Relaxed structures: I41/a CaWO4(001) on Fm-3m PbTe(100)

4 cells of CaWO4(001) on 5 of PbTe(100), with [010] along [01-3]; the film is strained by −1.5% and −1.5% in the plane and +1.1% along its normal. The learned potential PET-MAD placed the film on the substrate, for up to three pairs of terminations. DFT then relaxed up to 6 Å on each side of the interface, with the rest of the substrate held and the rest of the film rigid, and the same atoms of each slab alone.

The interface (28 Ca, 112 O, 35 Pb, 35 Te and 28 W atoms), relaxed in r2SCAN+rVV10:
238
Lattice="4.6017 9.2034 0 -9.2034 4.6017 0 0 0 56" pbc="T T F"
Te -2.306 2.303 7.301
Te -6.907 6.905 7.301
Te -2.306 6.905 7.301
Te 2.296 6.905 7.301
Te -2.306 11.506 7.301
Pb -0.006 0.011 7.451
Pb -4.607 4.613 7.451
Pb -0.006 4.613 7.451
Pb -4.607 9.214 7.451
Pb -0.006 9.214 7.451
Pb -2.298 2.302 10.423
Pb -6.9 6.903 10.423
Pb -2.298 6.903 10.423
Pb 2.304 6.903 10.423
Pb -2.298 11.505 10.423
Te -4.602 4.597 10.522
Te 0 4.597 10.522
Te -4.602 9.199 10.522
Te 0 9.199 10.522
Te -4.602 13.801 10.522
Pb 0 0 13.816
Te -2.301 2.301 13.816
Pb -4.602 4.602 13.816
Pb 0 4.602 13.816
Te -6.902 6.902 13.816
Te -2.301 6.902 13.816
Te 2.301 6.902 13.816
Pb -4.602 9.203 13.816
Pb 0 9.203 13.816
Te -2.301 11.504 13.816
Te 0 0 17.069
Pb -2.301 2.301 17.069
Te -4.602 4.602 17.069
Te 0 4.602 17.069
Pb -6.902 6.902 17.069
Pb -2.301 6.902 17.069
Pb 2.301 6.902 17.069
Te -4.602 9.203 17.069
Te 0 9.203 17.069
Pb -2.301 11.504 17.069
Pb 0 0 20.323
Te -2.301 2.301 20.323
Pb -4.602 4.602 20.323
Pb 0 4.602 20.323
Te -6.902 6.902 20.323
Te -2.301 6.902 20.323
Te 2.301 6.902 20.323
Pb -4.602 9.203 20.323
Pb 0 9.203 20.323
Te -2.301 11.504 20.323
Te -9.18 4.601 23.602
Te -4.62 4.571 23.595
Te 0.026 4.585 23.633
Pb -2.324 6.876 23.645
Te -4.601 9.186 23.63
Te -0.01 9.198 23.625
Pb -2.293 2.296 23.687
Pb -6.877 6.873 23.695
Pb 2.339 6.909 23.658
Pb -2.322 11.496 23.692
Pb -4.624 4.554 26.742
Pb 0.035 4.628 26.682
Te -2.315 6.871 26.701
Te 2.338 6.904 26.728
Pb -0.005 9.202 26.675
Te -2.293 2.298 26.769
Pb -9.169 4.601 26.751
Pb -4.592 9.159 26.764
Te -6.886 6.861 26.946
Te -2.321 11.477 26.949
O -5.174 4.567 29.621
O -4.103 13.491 29.631
O -0.679 2.284 29.738
O -6.284 8.994 29.669
O -3.023 9.057 29.655
O 0.588 11.139 29.72
O -1.665 6.524 29.779
O 1.515 6.889 29.787
Ca -5.809 6.754 30.566
Ca -3.501 11.296 30.564
W -0.057 0.969 30.721
W -4.639 3.26 30.693
Ca -1.19 4.404 30.72
W -2.352 7.831 30.735
Ca 1.089 9.019 30.722
W 2.237 5.607 30.751
O -3.257 3.963 31.63
O 0.875 4.794 31.634
O -7.837 6.289 31.582
O -3.756 7.094 31.61
O -0.983 8.628 31.618
O 3.154 9.454 31.634
O -5.557 10.965 31.603
O -1.461 11.753 31.558
O -5.609 5.123 32.426
O -5.98 8.325 32.45
O -3.327 9.727 32.449
O -3.692 12.921 32.424
O -1.003 2.811 32.505
O -1.384 6.011 32.517
O 1.277 7.41 32.517
O 0.9 10.605 32.507
W -6.951 4.419 33.386
W -4.65 9.018 33.429
W -2.354 2.11 33.456
Ca 1.114 3.257 33.46
Ca -3.517 5.559 33.459
W -0.054 6.711 33.491
Ca 3.415 7.871 33.462
Ca -1.217 10.174 33.453
O -1.626 0.818 34.448
O -6.224 3.132 34.387
O -3.078 3.406 34.444
O -7.678 5.697 34.398
O -3.919 7.725 34.418
O -5.382 10.308 34.422
O 0.68 5.409 34.464
O -0.784 8.021 34.458
O -0.465 3.113 35.315
O -5.067 5.414 35.315
O -1.936 5.715 35.315
O 1.835 7.715 35.315
O -6.538 8.016 35.315
O -2.766 10.016 35.315
O 0.365 10.317 35.315
O -4.237 12.618 35.315
Ca -0.052 0.963 36.299
Ca -4.653 3.264 36.299
W -1.202 4.414 36.299
Ca 2.249 5.564 36.299
W -5.804 6.715 36.299
Ca -2.352 7.865 36.299
W 1.099 9.016 36.299
W -3.503 11.316 36.299
O -2.505 3.68 37.283
O 0.099 5.151 37.282
O -7.107 5.981 37.283
O -4.502 7.451 37.282
O -0.204 8.281 37.283
O 2.4 9.752 37.282
O -4.806 10.582 37.283
O -2.202 12.053 37.282
O -0.205 2.531 38.159
O -4.806 4.832 38.159
O -2.202 6.303 38.161
O 2.096 7.133 38.159
O -6.804 8.603 38.161
O -2.506 9.433 38.159
O 0.098 10.904 38.161
O -4.503 13.205 38.161
Ca -2.353 2.113 39.143
W 1.099 3.263 39.143
Ca -6.954 4.414 39.143
W -3.503 5.564 39.143
Ca -0.052 6.715 39.143
W 3.4 7.864 39.143
Ca -4.654 9.015 39.143
W -1.202 10.165 39.143
O -2.765 4.263 40.127
O 0.363 4.564 40.127
O -7.367 6.564 40.127
O -4.238 6.865 40.127
O -0.464 8.865 40.127
O 2.664 9.166 40.127
O -5.066 11.165 40.127
O -1.937 11.466 40.127
O -3.917 1.963 41.005
O -0.786 2.264 41.005
O -8.518 4.264 41.005
O -5.388 4.565 41.005
O -1.616 6.565 41.005
O 1.515 6.865 41.005
O -6.218 8.866 41.005
O -3.087 9.166 41.005
W -0.052 0.963 41.989
W -4.654 3.264 41.989
Ca -1.202 4.414 41.988
W 2.249 5.564 41.989
Ca -5.804 6.715 41.988
W -2.353 7.865 41.989
Ca 1.099 9.016 41.988
Ca -3.503 11.316 41.988
O -3.352 4 42.972
O 0.946 4.83 42.972
O -7.954 6.301 42.972
O -3.656 7.131 42.972
O -1.051 8.602 42.972
O 3.247 9.432 42.972
O -5.653 10.903 42.972
O -1.355 11.733 42.972
O -1.059 2.862 43.876
O -5.66 5.163 43.876
O -1.346 5.969 43.876
O 1.242 7.464 43.876
O -5.948 8.269 43.876
O -3.36 9.765 43.876
O 0.955 10.57 43.876
O -3.647 12.871 43.876
W -2.351 2.111 44.85
Ca 1.1 3.262 44.868
W -6.953 4.412 44.85
Ca -3.502 5.563 44.868
W -0.05 6.713 44.85
Ca 3.401 7.863 44.868
W -4.652 9.013 44.85
Ca -1.201 10.164 44.868
O -3.081 3.426 45.813
O 0.679 5.397 45.815
O -7.683 5.727 45.813
O -3.923 7.698 45.815
O -0.78 8.028 45.813
O 2.98 9.999 45.815
O -5.382 10.329 45.813
O -1.622 12.3 45.815
O -0.45 3.041 46.748
O -5.051 5.342 46.748
O 1.851 7.642 46.748
O -2.751 9.943 46.748
O -1.95 5.783 46.752
O -6.552 8.083 46.752
O 0.351 10.384 46.752
O -4.251 12.685 46.752
Ca -0.049 0.959 47.646
Ca -4.651 3.26 47.646
Ca 2.252 5.561 47.646
Ca -2.35 7.862 47.646
W -1.198 4.411 47.663
W -5.8 6.711 47.663
W 1.102 9.012 47.663
W -3.499 11.313 47.663
O -2.506 3.76 48.651
O 0.109 5.057 48.654
O -7.107 6.061 48.651
O -4.493 7.358 48.654
O -0.205 8.361 48.651
O 2.41 9.659 48.654
O -4.806 10.662 48.651
O -2.192 11.96 48.654

The strained slab of I41/a CaWO4(001) alone (28 Ca, 112 O and 28 W atoms), relaxed in r2SCAN+rVV10:
168
Lattice="4.6017 9.2034 0 -9.2034 4.6017 0 0 0 33.6" pbc="T T F"
O -0.687 2.254 7.316
O -5.289 4.555 7.316
O -1.716 6.562 7.316
O 1.614 6.856 7.316
O -6.317 8.863 7.316
O -2.988 9.157 7.316
O 0.585 11.164 7.316
O -4.017 13.464 7.316
W -0.05 0.957 8.324
W -4.652 3.258 8.324
Ca -1.2 4.408 8.313
W 2.251 5.559 8.324
Ca -5.801 6.709 8.313
W -2.351 7.86 8.324
Ca 1.101 9.01 8.313
Ca -3.501 11.311 8.313
O -3.268 3.997 9.232
O 0.868 4.819 9.234
O -7.869 6.298 9.232
O -3.734 7.12 9.234
O -0.967 8.599 9.232
O 3.169 9.421 9.234
O -5.568 10.9 9.232
O -1.433 11.722 9.234
O -1.022 2.824 10.129
O -5.623 5.125 10.129
O -1.378 5.991 10.129
O 1.279 7.426 10.129
O -5.98 8.292 10.129
O -3.322 9.727 10.129
O 0.923 10.593 10.129
O -3.679 12.894 10.129
W -2.35 2.105 11.093
Ca 1.101 3.256 11.098
W -6.951 4.406 11.093
Ca -3.501 5.557 11.098
W -0.049 6.707 11.093
Ca 3.402 7.858 11.098
W -4.651 9.008 11.093
Ca -1.2 10.158 11.098
O -1.614 0.811 12.077
O -6.215 3.112 12.077
O -3.087 3.398 12.078
O 0.687 5.413 12.077
O -7.689 5.699 12.078
O -3.915 7.714 12.077
O -0.786 8 12.078
O -5.388 10.3 12.078
O -0.465 3.104 12.97
O -5.067 5.405 12.97
O -1.936 5.706 12.97
O 1.836 7.706 12.97
O -6.538 8.007 12.97
O -2.766 10.007 12.97
O 0.365 10.307 12.97
O -4.237 12.608 12.97
Ca -0.051 0.953 13.954
Ca -4.653 3.254 13.954
W -1.202 4.405 13.955
Ca 2.25 5.555 13.954
W -5.803 6.705 13.955
Ca -2.352 7.856 13.954
W 1.099 9.006 13.955
W -3.503 11.307 13.955
O -2.505 3.671 14.938
O 0.1 5.141 14.938
O -7.106 5.971 14.938
O -4.502 7.442 14.938
O -0.204 8.272 14.938
O 2.401 9.743 14.938
O -4.806 10.573 14.938
O -2.201 12.044 14.938
O -0.204 2.522 15.814
O -4.806 4.822 15.814
O -2.202 6.293 15.816
O 2.097 7.123 15.814
O -6.804 8.594 15.816
O -2.505 9.424 15.814
O 0.099 10.895 15.816
O -4.503 13.196 15.816
Ca -2.352 2.104 16.799
W 1.099 3.253 16.799
Ca -6.954 4.404 16.799
W -3.503 5.554 16.799
Ca -0.051 6.705 16.799
W 3.4 7.855 16.799
Ca -4.653 9.006 16.799
W -1.202 10.156 16.799
O -2.765 4.254 17.782
O 0.364 4.555 17.783
O -7.366 6.554 17.782
O -4.238 6.856 17.783
O -0.464 8.855 17.782
O 2.665 9.156 17.783
O -5.065 11.156 17.782
O -1.937 11.457 17.783
O -0.785 2.254 18.66
O -5.387 4.555 18.66
O -1.615 6.555 18.66
O 1.515 6.856 18.66
O -6.217 8.856 18.66
O -3.086 9.157 18.66
O 0.685 11.157 18.66
O -3.916 13.458 18.66
W -0.051 0.953 19.645
W -4.653 3.254 19.645
Ca -1.202 4.405 19.644
W 2.25 5.555 19.645
Ca -5.803 6.705 19.644
W -2.352 7.856 19.645
Ca 1.099 9.006 19.644
Ca -3.502 11.307 19.644
O -3.352 3.991 20.628
O 0.946 4.821 20.628
O -7.953 6.292 20.628
O -3.655 7.122 20.628
O -1.051 8.593 20.628
O 3.247 9.423 20.628
O -5.652 10.893 20.628
O -1.354 11.723 20.628
O -1.058 2.853 21.531
O -5.66 5.154 21.531
O -1.346 5.959 21.531
O 1.243 7.454 21.531
O -5.947 8.26 21.531
O -3.359 9.755 21.531
O 0.955 10.561 21.531
O -3.647 12.862 21.531
W -2.351 2.102 22.506
Ca 1.1 3.252 22.523
W -6.952 4.402 22.506
Ca -3.501 5.553 22.523
W -0.05 6.703 22.506
Ca 3.401 7.854 22.523
W -4.652 9.004 22.506
Ca -1.2 10.155 22.523
O -3.081 3.417 23.468
O 0.679 5.388 23.471
O -7.682 5.718 23.468
O -3.922 7.689 23.471
O -0.78 8.019 23.468
O 2.98 9.99 23.471
O -5.381 10.319 23.468
O -1.621 12.29 23.471
O -0.449 3.031 24.403
O -5.051 5.332 24.403
O -1.95 5.773 24.408
O 1.851 7.633 24.403
O -6.552 8.074 24.408
O -2.75 9.934 24.403
O 0.351 10.375 24.408
O -4.251 12.676 24.408
Ca -0.049 0.95 25.301
Ca -4.65 3.251 25.301
W -1.198 4.401 25.318
Ca 2.252 5.552 25.301
W -5.8 6.702 25.318
Ca -2.349 7.853 25.301
W 1.103 9.003 25.318
W -3.499 11.304 25.318
O -2.505 3.75 26.306
O 0.11 5.048 26.309
O -7.107 6.051 26.306
O -4.492 7.349 26.309
O -0.204 8.352 26.306
O 2.41 9.649 26.309
O -4.806 10.653 26.306
O -2.191 11.95 26.309
